Relaxed structures from a DFT study of these cases:
- the reaction Hf* + F* + HCOOH(g) → Hf(HCOO)* + HF(g) at a top Hf atom (originally bonded to 6 F) on amorphous HfF4
- the reaction Hf(HCOO)* + 3 F* → Hf vacancy + HfF3(HCOO)(g) at a top Hf atom (originally bonded to 6 F) on amorphous HfF4
- the reaction Hf* + 4 F* → Hf vacancy + HfF4(g) at a top Hf atom (originally bonded to 6 F) on amorphous HfF4
- the reaction Hf* + 4 F* + HCOOH(g) → Hf vacancy + HfF3(HCOO)(g) + HF(g) at a top Hf atom (originally bonded to 6 F) on amorphous HfF4
- a top Hf atom (originally bonded to 6 F) carrying 1 HCOO (the surface has 1 F fewer) on amorphous HfF4

They can include metastable forms and reference structures, such as a clean host or a free molecule. Learned potentials proposed many of the starting structures, and made any amorphous part.

A slab (CF83HHf21O2), relaxed in r2SCAN+rVV10 with the first 41 atoms held:
108
Lattice="11.8 0 0 0 11.8 0 0 0 30" pbc="T T F"
F 5.717 9.584 6
F 1.492 7.548 6.907
F 9.397 2.659 7.144
F 1.214 11.111 7.293
F 5.964 4.958 7.647
F 2.848 3.16 7.697
F 9.274 11.02 7.718
F 5.382 11.571 7.737
F 3.58 6.214 7.822
F 3.494 8.928 7.803
Hf 5.394 9.531 7.841
F 5.854 7.575 8.051
F 11.416 1.073 8.326
F 5.754 2.096 8.572
F 0.294 3.442 8.555
F 7.288 9.639 8.612
F 8.407 6.707 8.658
Hf 2.073 7.484 8.687
Hf 10.201 2.698 8.822
F 10.072 4.825 8.817
F 11.653 7.276 8.796
F 3.118 0.094 8.944
F 1.584 5.478 9.087
Hf 5.205 5.897 9.073
Hf 1.021 11.507 9.11
F 1.482 9.423 9.271
Hf 2.189 3.504 9.42
Hf 8.826 10.73 9.517
Hf 5.036 0.693 9.615
F 9.318 0.978 9.594
F 9.474 8.8 9.646
Hf 9.971 6.732 9.745
F 4.931 10.3 9.732
F 11.016 10.793 9.744
F 8.427 3.249 9.844
F 3.878 7.447 9.807
F 1.375 1.622 9.867
F 7.02 11.754 9.894
F 3.743 4.77 10.005
F 3.712 2.307 10.123
F 6.196 4.356 10.172
F 6.267 6.863 10.523
F 10.859 2.762 10.875
F 1.651 7.353 10.862
F 10.899 5.316 10.992
F 1.719 11.219 11.129
F 6.028 1.935 11.168
F 1.303 3.776 11.305
F 8.664 6.656 11.312
F 11.065 7.741 11.281
F 4.149 0.244 11.483
Hf 7.35 3.412 11.546
F 7.38 8.937 11.497
F 9.025 11.052 11.6
F 8.412 1.66 12.032
F 11.292 0.373 12.129
F 9.152 4.091 12.229
F 6.88 5.198 12.367
Hf 11.347 3.986 12.481
Hf 6.964 7.316 12.461
F 2.294 9.23 12.498
F 4.923 7.174 12.636
Hf 0.807 7.768 12.647
F 0.683 5.704 12.754
F 11.538 9.534 12.849
Hf 2.875 11.158 12.792
F 4.623 10.1 12.874
Hf 9.678 0.49 13.127
F 2.392 1.371 13.062
F 4.204 4.483 13.29
F 10.543 2.373 13.45
F 6.79 2.973 13.505
F 2.519 6.941 13.579
F 10.943 7.258 13.75
F 4.626 1.523 13.828
F 1.142 3.401 13.754
F 8.486 7.05 13.795
F 6.668 8.843 13.903
F 9.471 10.444 14.047
F 6.562 11.561 13.966
F 1.259 11.07 14.05
F 10.543 4.859 14.174
Hf 3.103 2.922 14.326
F 6.185 6.292 14.436
Hf 4.195 6.28 14.508
F 8.382 1.253 14.636
F 0.985 8.563 14.692
F 10.931 0.281 14.801
F 3.57 11.012 14.788
F 4.258 8.38 14.893
Hf 5.423 10.096 14.899
Hf 11.409 10.067 14.929
Hf 6.392 1.681 15.061
F 2.812 4.778 15.173
Hf 9.858 6.489 15.318
F 4.93 3.156 15.454
F 10.2 8.565 15.679
F 2.528 1.996 15.838
O 8.426 4.941 15.773
F 5.514 0.147 16.059
F 4.455 6.265 16.378
F 11.223 6.104 16.549
F 6.189 9.465 16.494
C 7.81 5.729 16.56
F 7.076 2.321 16.684
O 8.27 6.903 16.703
F 0.199 10.408 16.674
H 6.914 5.406 17.097

A slab (CF83HHf21O2), relaxed in r2SCAN+rVV10 with the first 41 atoms held:
108
Lattice="11.8 0 0 0 11.8 0 0 0 30" pbc="T T F"
F 5.717 9.584 6
F 1.492 7.548 6.907
F 9.397 2.659 7.144
F 1.214 11.111 7.293
F 5.964 4.958 7.647
F 2.848 3.16 7.697
F 9.274 11.02 7.718
F 5.382 11.571 7.737
F 3.58 6.214 7.822
F 3.494 8.928 7.803
Hf 5.394 9.531 7.841
F 5.854 7.575 8.051
F 11.416 1.073 8.326
F 5.754 2.096 8.572
F 0.294 3.442 8.555
F 7.288 9.639 8.612
F 8.407 6.707 8.658
Hf 2.073 7.484 8.687
Hf 10.201 2.698 8.822
F 10.072 4.825 8.817
F 11.653 7.276 8.796
F 3.118 0.094 8.944
F 1.584 5.478 9.087
Hf 5.205 5.897 9.073
Hf 1.021 11.507 9.11
F 1.482 9.423 9.271
Hf 2.189 3.504 9.42
Hf 8.826 10.73 9.517
Hf 5.036 0.693 9.615
F 9.318 0.978 9.594
F 9.474 8.8 9.646
Hf 9.971 6.732 9.745
F 4.931 10.3 9.732
F 11.016 10.793 9.744
F 8.427 3.249 9.844
F 3.878 7.447 9.807
F 1.375 1.622 9.867
F 7.02 11.754 9.894
F 3.743 4.77 10.005
F 3.712 2.307 10.123
F 6.196 4.356 10.172
F 6.267 6.862 10.523
F 10.859 2.761 10.875
F 1.652 7.353 10.863
F 10.9 5.315 10.992
F 1.718 11.22 11.13
F 6.028 1.934 11.169
F 1.303 3.776 11.305
F 8.664 6.655 11.313
F 11.065 7.74 11.281
F 4.148 0.244 11.483
Hf 7.35 3.411 11.545
F 7.381 8.937 11.497
F 9.024 11.053 11.6
F 8.412 1.66 12.032
F 11.292 0.372 12.132
F 9.153 4.09 12.229
F 6.88 5.198 12.367
Hf 11.346 3.986 12.481
Hf 6.965 7.316 12.461
F 2.294 9.23 12.498
F 4.923 7.173 12.637
Hf 0.807 7.767 12.647
F 0.682 5.703 12.756
F 11.538 9.532 12.85
Hf 2.875 11.158 12.792
F 4.623 10.099 12.874
Hf 9.678 0.49 13.128
F 2.393 1.37 13.065
F 4.202 4.481 13.289
F 10.542 2.372 13.451
F 6.791 2.973 13.505
F 2.519 6.941 13.578
F 10.941 7.258 13.749
F 4.628 1.525 13.83
F 1.142 3.4 13.755
F 8.485 7.05 13.795
F 6.667 8.842 13.902
F 9.471 10.443 14.046
F 6.562 11.559 13.965
F 1.258 11.069 14.052
F 10.542 4.859 14.175
Hf 3.103 2.924 14.326
F 6.185 6.29 14.436
Hf 4.196 6.281 14.509
F 8.381 1.252 14.636
F 0.985 8.562 14.692
F 10.93 0.28 14.804
F 3.57 11.013 14.788
F 4.259 8.379 14.894
Hf 5.423 10.097 14.898
Hf 11.409 10.066 14.929
Hf 6.392 1.683 15.062
F 2.812 4.781 15.174
Hf 9.857 6.49 15.319
F 4.932 3.158 15.454
F 10.199 8.564 15.68
F 2.532 2.003 15.842
O 8.425 4.941 15.775
F 5.514 0.148 16.058
F 4.457 6.265 16.379
F 6.191 9.466 16.492
C 7.812 5.729 16.564
F 11.222 6.104 16.55
F 7.077 2.323 16.684
O 8.27 6.904 16.704
F 0.199 10.405 16.675
H 6.919 5.404 17.105

A slab (CF83HHf21O2), relaxed in r2SCAN+rVV10 with the first 41 atoms held:
108
Lattice="11.8 0 0 0 11.8 0 0 0 30" pbc="T T F"
F 5.717 9.584 6
F 1.492 7.548 6.907
F 9.397 2.659 7.144
F 1.214 11.111 7.293
F 5.964 4.958 7.647
F 2.848 3.16 7.697
F 9.274 11.02 7.718
F 5.382 11.571 7.737
F 3.58 6.214 7.822
F 3.494 8.928 7.803
Hf 5.394 9.531 7.841
F 5.854 7.575 8.051
F 11.416 1.073 8.326
F 5.754 2.096 8.572
F 0.294 3.442 8.555
F 7.288 9.639 8.612
F 8.407 6.707 8.658
Hf 2.073 7.484 8.687
Hf 10.201 2.698 8.822
F 10.072 4.825 8.817
F 11.653 7.276 8.796
F 3.118 0.094 8.944
F 1.584 5.478 9.087
Hf 5.205 5.897 9.073
Hf 1.021 11.507 9.11
F 1.482 9.423 9.271
Hf 2.189 3.504 9.42
Hf 8.826 10.73 9.517
Hf 5.036 0.693 9.615
F 9.318 0.978 9.594
F 9.474 8.8 9.646
Hf 9.971 6.732 9.745
F 4.931 10.3 9.732
F 11.016 10.793 9.744
F 8.427 3.249 9.844
F 3.878 7.447 9.807
F 1.375 1.622 9.867
F 7.02 11.754 9.894
F 3.743 4.77 10.005
F 3.712 2.307 10.123
F 6.196 4.356 10.172
F 6.22 6.882 10.548
F 10.84 2.775 10.878
F 1.623 7.36 10.863
F 10.874 5.318 10.995
F 1.751 11.208 11.115
F 6.021 1.933 11.165
F 1.288 3.784 11.295
F 8.627 6.627 11.266
F 11.024 7.715 11.341
F 4.199 0.213 11.483
Hf 7.345 3.407 11.547
F 7.365 8.969 11.467
F 9.029 11.042 11.598
F 8.397 1.65 12.036
F 11.299 0.386 12.1
F 9.126 4.085 12.223
F 6.887 5.203 12.388
Hf 7.014 7.34 12.423
Hf 11.316 4.005 12.502
F 2.321 9.213 12.47
F 0.686 5.7 12.745
Hf 0.809 7.762 12.677
F 5.034 7.017 12.837
Hf 2.912 11.131 12.771
F 11.568 9.536 12.859
F 4.644 10.039 12.886
F 2.404 1.377 12.953
Hf 9.698 0.484 13.119
F 4.172 4.425 13.327
F 10.508 2.377 13.451
F 6.738 2.941 13.505
F 2.536 6.901 13.595
F 1.111 3.362 13.745
F 8.571 7.186 13.672
F 4.59 1.404 13.821
F 11.044 7.261 13.897
F 6.648 8.759 13.936
F 9.528 10.448 14.05
F 1.282 11.153 13.975
F 6.554 11.462 13.994
F 10.495 4.894 14.138
Hf 3.055 2.843 14.292
F 8.348 1.201 14.609
Hf 4.134 6.183 14.611
O 6.256 5.965 14.746
F 1.112 8.65 14.668
F 10.952 0.32 14.792
F 3.545 10.906 14.794
Hf 5.397 10.015 14.939
Hf 11.501 10.12 14.941
Hf 6.359 1.583 15.022
F 4.27 8.278 14.952
F 2.754 4.694 15.192
F 4.871 3.054 15.434
O 8.184 5.096 15.422
Hf 9.726 6.588 15.384
C 6.956 5.261 15.552
F 10.399 8.642 15.744
F 2.47 1.877 15.774
F 5.481 0.086 16.069
H 6.439 4.757 16.376
F 4.269 6.209 16.489
F 8.398 7.379 16.495
F 6.145 9.413 16.546
F 7.054 2.325 16.6
F 10.97 5.947 16.641
F 0.394 10.543 16.629

A slab (CF83HHf21O2), relaxed in r2SCAN+rVV10 with the first 41 atoms held:
108
Lattice="11.8 0 0 0 11.8 0 0 0 30" pbc="T T F"
F 5.717 9.584 6
F 1.492 7.548 6.907
F 9.397 2.659 7.144
F 1.214 11.111 7.293
F 5.964 4.958 7.647
F 2.848 3.16 7.697
F 9.274 11.02 7.718
F 5.382 11.571 7.737
F 3.58 6.214 7.822
F 3.494 8.928 7.803
Hf 5.394 9.531 7.841
F 5.854 7.575 8.051
F 11.416 1.073 8.326
F 5.754 2.096 8.572
F 0.294 3.442 8.555
F 7.288 9.639 8.612
F 8.407 6.707 8.658
Hf 2.073 7.484 8.687
Hf 10.201 2.698 8.822
F 10.072 4.825 8.817
F 11.653 7.276 8.796
F 3.118 0.094 8.944
F 1.584 5.478 9.087
Hf 5.205 5.897 9.073
Hf 1.021 11.507 9.11
F 1.482 9.423 9.271
Hf 2.189 3.504 9.42
Hf 8.826 10.73 9.517
Hf 5.036 0.693 9.615
F 9.318 0.978 9.594
F 9.474 8.8 9.646
Hf 9.971 6.732 9.745
F 4.931 10.3 9.732
F 11.016 10.793 9.744
F 8.427 3.249 9.844
F 3.878 7.447 9.807
F 1.375 1.622 9.867
F 7.02 11.754 9.894
F 3.743 4.77 10.005
F 3.712 2.307 10.123
F 6.196 4.356 10.172
F 6.248 6.865 10.524
F 10.887 2.738 10.855
F 1.576 7.4 10.927
F 10.928 5.297 10.959
F 1.75 11.208 11.104
F 6.033 1.942 11.164
F 1.333 3.813 11.304
F 8.624 6.595 11.264
F 10.967 7.696 11.433
F 4.199 0.24 11.475
Hf 7.356 3.41 11.549
F 7.393 8.913 11.484
F 9.011 11.037 11.6
F 8.416 1.655 12.027
F 11.285 0.338 12.107
F 9.169 4.095 12.226
Hf 11.379 3.958 12.444
F 6.858 5.184 12.379
Hf 6.947 7.301 12.451
F 2.272 9.239 12.543
F 4.906 7.177 12.631
F 0.592 5.737 12.805
Hf 0.75 7.783 12.758
F 4.661 10.087 12.848
Hf 2.911 11.16 12.759
F 2.462 1.41 12.959
F 11.516 9.539 12.97
Hf 9.682 0.475 13.124
F 4.225 4.48 13.283
F 10.564 2.353 13.399
F 6.8 2.963 13.505
F 2.486 6.931 13.632
F 1.171 3.389 13.719
F 8.525 6.973 13.708
F 4.652 1.483 13.827
F 6.707 8.838 13.889
F 1.271 11.223 13.933
F 6.6 11.553 13.96
F 10.975 7.299 14.14
F 9.519 10.484 14.084
F 10.619 4.733 14.187
Hf 3.133 2.899 14.297
F 6.186 6.331 14.438
Hf 4.197 6.273 14.516
F 8.404 1.27 14.633
F 10.955 0.375 14.822
F 1.073 8.676 14.759
F 3.564 10.976 14.755
F 4.291 8.388 14.886
Hf 5.437 10.094 14.866
Hf 11.567 10.229 15.03
Hf 6.412 1.671 15.066
F 2.833 4.74 15.168
Hf 9.627 6.144 15.299
F 4.947 3.128 15.446
F 8.326 4.802 15.6
F 2.528 1.943 15.779
F 5.495 0.124 16.029
O 10.249 9.325 16.318
F 4.364 6.318 16.386
O 8.728 7.722 16.351
F 6.302 9.502 16.444
F 0.763 10.723 16.54
F 7.086 2.217 16.722
F 10.854 5.999 16.724
C 9.156 8.837 16.716
H 8.552 9.415 17.419
